Relaxed structures: GaAs/In0.125Al0.5Ga0.375As0.6875P0.3125 on GaAs(001)

Each layer is strained to the substrate's lattice, and an alloy is one quasirandom cell.

Bulk In0.125Al0.5Ga0.375As0.6875P0.3125, strained in its (001) plane (8 Al, 11 As, 6 Ga, 2 In and 5 P atoms), relaxed in r2SCAN+rVV10:
32
Lattice="7.9917 0 0 0 7.9917 0 0 0 11.277" pbc="T T T"
Al 7.944 0.052 0.713
Al 7.98 3.945 0.673
Al 4.009 3.989 0.703
In 4.035 0.005 0.754
As 1.993 3.969 2.126
As 6.003 3.974 2.131
As 1.877 0.023 2.182
P 6.11 0.027 2.188
Al 1.966 6.001 3.52
Ga 6.042 6.04 3.482
Al 1.975 1.984 3.608
Al 6.024 1.954 3.567
P 4.013 1.887 4.851
As 4.015 6.101 4.851
P 7.98 1.992 4.953
As 7.984 5.994 4.963
Ga 4.045 0.049 6.347
Ga 7.951 0.044 6.348
Al 7.981 3.946 6.3
In 4.002 3.951 6.308
As 1.995 0.023 7.738
P 6.004 0.024 7.738
As 1.883 3.973 7.802
As 6.101 3.979 7.801
Ga 1.961 6.007 9.149
Ga 6.027 6.045 9.104
Al 1.922 1.985 9.208
Ga 6.057 1.952 9.158
As 4.004 2.074 10.487
As 4.009 5.919 10.486
P 7.97 1.972 10.592
As 7.973 6.02 10.6

A superlattice of the two layers (14 Al, 40 As, 31 Ga, 3 In and 8 P atoms), relaxed in r2SCAN:
96
Lattice="7.9917 0 0 0 7.9917 0 0 0 33.8696" pbc="T T T"
Ga 0.003 0.049 0.687
Ga 3.998 0.047 0.667
Ga 7.983 3.945 0.714
Ga 4.011 3.956 0.672
As 2.005 0.016 2.095
As 5.991 0.016 2.095
As 2.011 3.981 2.095
As 5.987 3.98 2.115
Ga 2.004 1.998 3.526
Ga 5.991 1.994 3.532
Ga 2.003 5.994 3.494
Ga 5.992 5.998 3.5
As 0.003 1.998 4.935
As 3.996 1.997 4.943
As 0.003 5.995 4.914
As 3.996 5.995 4.92
Ga 0.001 4 6.342
Ga 3.996 4 6.345
Ga 0.001 7.988 6.341
Ga 3.995 7.987 6.343
As 1.998 3.999 7.759
As 5.994 3.999 7.759
As 1.999 7.989 7.754
As 5.993 7.989 7.754
Ga 1.999 1.994 9.168
Ga 5.992 1.995 9.169
Ga 1.999 5.997 9.171
Ga 5.992 5.996 9.172
As 0 1.99 10.577
As 3.994 1.995 10.589
As 0 6.002 10.578
As 3.994 5.996 10.588
Ga 0.002 3.997 11.97
Ga 3.99 3.998 12
Ga 3.995 7.99 12.009
Ga 7.99 7.991 12.005
As 1.978 3.999 13.402
As 6.01 3.998 13.383
As 1.994 7.989 13.426
As 5.994 7.989 13.427
Ga 1.979 2.007 14.824
Ga 6.007 2.019 14.812
Ga 1.976 5.985 14.837
Ga 6.008 5.972 14.824
As 3.999 2.09 16.19
As 3.997 5.903 16.209
As 7.981 2.001 16.266
As 7.981 5.99 16.287
In 4.035 0.01 17.725
Al 7.944 0.01 17.693
Al 0.002 3.986 17.706
Al 3.994 3.987 17.706
As 1.999 3.973 19.149
As 5.995 3.974 19.129
As 1.879 0.018 19.165
P 6.108 0.02 19.17
Al 1.973 6.009 20.526
Ga 6.034 6.041 20.481
Al 6.026 1.948 20.555
Al 1.973 1.975 20.604
P 4.014 1.884 21.844
P 7.978 1.99 21.947
As 4.015 6.103 21.86
As 7.983 5.996 21.956
Ga 7.949 0.044 23.343
Ga 4.046 0.052 23.347
In 4 3.947 23.31
Al 7.98 3.946 23.295
As 1.992 0.025 24.734
P 6.006 0.025 24.734
As 1.879 3.971 24.804
As 6.105 3.977 24.802
Ga 1.958 6.012 26.148
Ga 6.031 6.05 26.103
Ga 6.061 1.947 26.158
Al 1.919 1.981 26.209
As 4.005 2.067 27.481
As 4.01 5.925 27.479
P 7.97 1.958 27.6
As 7.973 6.032 27.608
Al 7.977 3.943 28.931
In 4.034 0.005 29.037
Al 7.944 0.052 29.028
Al 4.015 3.988 28.958
As 1.993 3.967 30.358
As 6.005 3.97 30.386
As 1.893 0.026 30.496
P 6.093 0.026 30.5
Al 1.98 5.964 31.783
Ga 6.031 6.013 31.767
Al 1.99 2.026 31.88
Al 6.012 1.979 31.853
P 4.007 2.003 33.17
P 7.99 2.015 33.203
As 0.005 5.975 33.213
As 4.007 5.995 33.155
